Relaxed surfaces of IrPd2TeSb2 (Pnma)

Miller indices refer to the conventional cell with roughly a = 5.6 Å, b = 4.1 Å, c = 21.7 Å. A slab's termination, or an adsorbate's site, needn't be the most stable one. Unless it was free, the lattice is the bulk crystal's, which may come from another functional.

A (001) slab (4 Ir, 8 Pd, 8 Sb and 4 Te atoms), relaxed in r2SCAN with the first 14 atoms held:
24
Lattice="4.1311 0 0 0 5.5957 0 0 0 34.5291" pbc="T T F"
Ir 3.098 0.053 11.901
Pd 3.098 2.84 12.187
Sb 1.033 4.405 13.126
Sb 3.098 1.191 14.347
Pd 1.033 2.756 15.285
Ir 1.033 5.542 15.572
Sb 3.098 4.172 16.628
Te 1.033 1.231 17.902
Pd 3.098 2.728 18.917
Pd 3.098 5.526 19.297
Te 1.033 4.029 20.313
Sb 3.098 1.374 21.587
Ir 1.033 2.745 22.642
Pd 1.033 5.553 22.929
Te 3.098 1.645 7.266
Pd 1.033 0.186 8.369
Pd 1.033 2.936 8.639
Te 3.098 4.442 9.507
Sb 1.033 1.465 10.902
Sb 3.098 4.034 23.797
Sb 1.033 1.561 25.155
Pd 3.098 0.088 26.044
Ir 3.098 2.923 26.11
Sb 1.033 4.216 27.232

A (001) slab (8 Ir, 16 Pd, 16 Sb and 8 Te atoms), relaxed in r2SCAN with the first 30 atoms held:
48
Lattice="6.9554 0 0 2.0483 6.647 0 0 0 35.803" pbc="T T F"
Ir 6.385 0.863 11.901
Ir 3.931 4.186 11.901
Pd 1.672 2.518 12.187
Pd 6.173 5.841 12.187
Sb 4.157 1.785 13.126
Sb 1.704 5.109 13.126
Sb 7.3 1.538 14.347
Sb 4.847 4.862 14.347
Pd 2.83 0.806 15.285
Pd 7.332 4.129 15.285
Ir 5.072 2.461 15.572
Ir 2.619 5.784 15.572
Sb 2.743 3.309 16.628
Sb 7.245 6.632 16.628
Te 6.106 3.224 17.902
Te 3.652 6.547 17.902
Pd 1.582 2.451 18.917
Pd 6.083 5.775 18.917
Pd 6.286 0.79 19.297
Pd 3.832 4.113 19.297
Te 3.855 1.562 20.313
Te 8.357 4.886 20.313
Sb 7.447 1.647 21.587
Sb 4.994 4.97 21.587
Ir 2.821 0.799 22.642
Ir 7.323 4.123 22.642
Pd 5.081 2.468 22.929
Pd 2.628 5.791 22.929
Sb 2.596 3.2 23.868
Sb 7.098 6.523 23.868
Te 5.517 5.357 7.297
Pd 5.117 3.015 8.501
Pd 3.161 5.664 8.501
Pd 3.286 0.823 8.859
Pd 7.483 4.56 8.859
Te 5.935 0.53 9.202
Te 2.752 3.315 9.63
Sb 1.832 0.017 10.924
Sb 6.285 3.408 10.924
Sb 1.912 0.079 25.119
Sb 6.367 3.466 25.119
Pd 6.396 0.871 25.924
Pd 3.917 4.175 26.144
Ir 6.209 5.868 26.203
Ir 1.701 2.539 26.275
Sb 4.027 1.613 27.393
Sb 8.457 5.035 27.393
Te 7.346 1.572 28.355

A (013) slab (12 Ir, 24 Pd, 24 Sb and 12 Te atoms), relaxed in r2SCAN with the first 24 atoms held:
72
Lattice="5.5957 0 0 0 24.8015 0 0 0 23.9547" pbc="T T F"
Sb 4.172 5.085 10.738
Sb 4.222 17.485 10.738
Sb 4.405 1.02 10.778
Te 4.029 9.309 10.791
Sb 3.989 13.42 10.778
Te 4.364 21.71 10.791
Pd 2.756 2.89 11.857
Pd 2.728 7.068 11.882
Pd 0.042 15.291 11.857
Pd 0.07 19.469 11.882
Ir 5.542 3.138 12
Ir 2.745 11.327 11.955
Ir 2.851 15.539 12
Ir 0.053 23.727 11.955
Pd 5.526 7.397 12.072
Pd 5.553 11.575 12.098
Pd 2.868 19.798 12.072
Pd 2.84 23.976 12.098
Sb 1.191 1.045 13.177
Te 1.231 5.156 13.164
Sb 1.374 9.38 13.216
Sb 1.607 13.445 13.177
Te 1.566 17.557 13.164
Sb 1.424 21.781 13.216
Te 4.124 11.412 7.248
Te 4.27 23.813 7.248
Sb 4.256 7.183 7.324
Sb 4.138 19.583 7.324
Sb 4.383 3.084 7.362
Sb 4.011 15.485 7.362
Pd 2.776 9.245 8.319
Pd 0.022 21.646 8.319
Pd 2.698 5.023 8.421
Pd 0.1 17.424 8.421
Ir 5.566 0.956 8.513
Ir 5.467 5.206 8.516
Pd 5.551 9.384 8.466
Ir 2.827 13.356 8.513
Ir 2.927 17.607 8.516
Pd 2.842 21.785 8.466
Pd 2.785 1.125 8.572
Pd 0.013 13.526 8.572
Te 1.343 7.244 9.386
Te 1.455 19.645 9.386
Sb 1.211 3.066 9.527
Sb 1.587 15.467 9.527
Sb 1.4 11.377 9.567
Sb 1.398 23.778 9.567
Sb 4.198 3.088 14.388
Sb 4.009 11.399 14.428
Sb 4.196 15.488 14.388
Sb 4.385 23.8 14.428
Te 4.141 7.221 14.569
Te 4.253 19.621 14.569
Pd 2.811 0.939 15.383
Ir 0.029 1.109 15.442
Ir 2.669 9.259 15.439
Pd 5.583 13.34 15.383
Ir 2.768 13.509 15.442
Ir 0.129 21.659 15.439
Pd 2.753 5.081 15.489
Pd 5.496 9.442 15.534
Pd 0.044 17.482 15.489
Pd 2.898 21.843 15.534
Pd 5.574 5.22 15.636
Pd 2.82 17.62 15.636
Sb 1.458 7.282 16.631
Sb 1.585 11.381 16.593
Sb 1.34 19.683 16.631
Sb 1.213 23.782 16.593
Te 1.326 3.053 16.707
Te 1.472 15.453 16.707

A (112) slab (16 Ir, 32 Pd, 32 Sb and 16 Te atoms), relaxed in r2SCAN with the first 36 atoms held:
96
Lattice="6.9554 0 0 -2.0483 22.4879 0 0 0 26.9285" pbc="T T F"
Te 4.327 15.194 11.21
Ir 5.361 12.743 11.25
Te 5.082 6.312 11.732
Ir 4.048 8.763 11.692
Sb 3.133 11.299 11.769
Ir 3.11 19.988 11.752
Pd 2.808 4.716 12.169
Sb 1.719 7.504 12.19
Pd 1.896 15.935 12.248
Sb 3.97 2.275 12.311
Te 0.377 3.517 12.607
Pd 1.604 0.75 12.699
Pd 0.647 11.979 12.747
Sb 0.882 20.886 12.996
Sb 4.025 22.125 13.121
Pd -0.647 8.544 13.37
Pd -1.604 19.773 13.418
Te -0.377 17.006 13.51
Sb 2.986 18.248 13.806
Pd 5.059 4.588 13.869
Sb 5.237 13.019 13.927
Pd 4.147 15.807 13.948
Sb 3.822 9.224 14.348
Ir 3.846 0.535 14.365
Ir 2.907 11.76 14.425
Te 1.874 14.211 14.385
Te 2.628 5.33 14.907
Ir 1.595 7.78 14.867
Sb 0.679 10.317 14.944
Ir 0.656 19.006 14.927
Pd 0.355 3.733 15.344
Sb 6.221 6.522 15.365
Pd -0.557 14.953 15.423
Sb 1.516 1.293 15.486
Te 4.879 2.535 15.782
Pd 4.057 22.256 15.874
Te 4.19 18.987 7.201
Sb 0.691 20.291 7.584
Sb 2.982 14.944 7.653
Te -0.277 16.244 7.721
Pd 1.808 17.926 7.763
Sb 1.558 11.357 7.963
Te 0.073 7.299 8.163
Te 2.849 4.459 8.435
Ir 0.73 13.909 8.362
Sb 5.535 12.321 8.55
Ir -0.487 9.829 8.682
Ir -1.597 20.706 8.755
Sb 4.146 8.671 8.936
Pd 4.29 16.92 8.992
Sb 6.143 3.276 9.103
Pd 5.053 5.742 9.126
Pd 2.355 6.856 9.322
Pd 3.077 12.94 9.582
Pd 3.906 1.611 9.735
Sb 3.206 21.85 9.757
Sb 1.469 0.441 9.856
Ir 1.562 3.045 10.097
Pd 1.85 9.584 10.157
Pd 0.813 20.591 10.282
Te 2.103 17.933 10.388
Pd -0.31 16.613 10.561
Sb -1.505 19.066 10.72
Pd 0.459 5.512 10.764
Sb 0.757 13.985 10.874
Ir 6.305 1.523 11.234
Sb -0.665 10.216 11.199
Pd 5.148 10.988 15.938
Sb -1.546 19.975 16.169
Sb 1.542 21.148 16.25
Pd 3.99 7.596 16.52
Te 4.194 16.137 16.739
Pd 2.899 18.893 16.705
Sb 0.616 17.113 16.901
Pd 2.626 3.557 17.086
Sb 2.762 11.967 17.134
Pd 4.686 13.617 17.139
Pd 1.914 14.716 17.077
Sb 1.416 8.196 17.479
Ir 0.486 10.673 17.5
Ir -0.63 22.124 17.54
Ir 6.231 6.56 17.904
Ir -1.6 18.175 17.952
Te 0.008 13.18 18.19
Sb 5.467 9.11 18.266
Te 0.302 4.133 18.392
Pd 5 2.688 18.467
Sb 6.016 0.246 18.583
Pd 3.031 9.847 18.588
Sb 4.148 5.296 18.713
Pd 1.886 21.161 18.869
Pd 1.8 6.182 18.998
Te 2.737 1.361 19.082
Pd 0.996 18.396 19.08
Sb 3.418 19.089 19.513
Sb -0.747 20.244 19.502

A (011) slab (12 Ir, 24 Pd, 24 Sb and 12 Te atoms), relaxed in r2SCAN with the first 28 atoms held:
72
Lattice="5.5957 0 0 0 21.8766 0 0 0 26.4184" pbc="T T F"
Pd 2.728 5.282 11.145
Pd 0.07 16.221 11.145
Pd 5.526 5.656 11.217
Pd 2.868 16.594 11.217
Sb 1.374 7.904 11.649
Sb 1.424 18.842 11.649
Sb 3.989 10.144 12.08
Sb 4.405 21.082 12.08
Pd 2.756 1.326 12.488
Ir 5.542 1.608 12.542
Pd 0.042 12.264 12.488
Ir 2.851 12.546 12.542
Te 1.231 3.895 12.982
Te 1.566 14.833 12.982
Te 4.029 6.263 13.437
Te 4.364 17.201 13.437
Ir 2.745 8.551 13.877
Pd 5.553 8.832 13.931
Ir 0.053 19.489 13.877
Pd 2.84 19.77 13.931
Sb 1.191 0.014 14.339
Sb 1.607 10.952 14.339
Sb 4.172 2.254 14.769
Sb 4.222 13.192 14.769
Pd 2.728 4.502 15.202
Pd 0.07 15.441 15.202
Pd 5.526 4.876 15.273
Pd 2.868 15.814 15.273
Sb 1.267 8.868 7.67
Sb 1.531 19.807 7.67
Te 1.436 4.239 7.81
Te 1.362 15.178 7.81
Sb 4.44 0.105 7.976
Sb 3.954 11.044 7.976
Ir 5.543 2.369 8.708
Ir 2.85 13.307 8.708
Pd 2.786 2.15 8.766
Pd 0.012 13.089 8.766
Pd 1.566 6.603 8.99
Pd 1.232 17.541 8.99
Te 4.21 6.986 9.231
Te 4.184 17.924 9.231
Ir 2.765 9.179 9.797
Pd 5.538 9.765 9.826
Ir 0.033 20.117 9.797
Pd 2.856 20.704 9.826
Sb 1.102 0.738 10.284
Sb 1.696 11.676 10.284
Sb 4.26 3.149 10.765
Sb 4.134 14.087 10.765
Sb 1.462 7.009 15.653
Sb 1.336 17.948 15.653
Sb 3.899 9.42 16.134
Sb 4.494 20.359 16.134
Pd 2.74 0.393 16.593
Ir 5.563 0.98 16.621
Pd 0.058 11.331 16.593
Ir 2.831 11.918 16.621
Te 1.412 3.172 17.187
Te 1.386 14.111 17.187
Pd 4.364 3.555 17.428
Pd 4.03 14.494 17.428
Ir 2.746 7.79 17.71
Pd 5.584 8.008 17.652
Ir 0.052 18.728 17.71
Pd 2.809 18.946 17.652
Sb 1.642 10.053 18.443
Sb 1.156 20.991 18.443
Te 4.234 5.919 18.608
Te 4.16 16.857 18.608
Sb 4.065 1.29 18.749
Sb 4.329 12.228 18.749
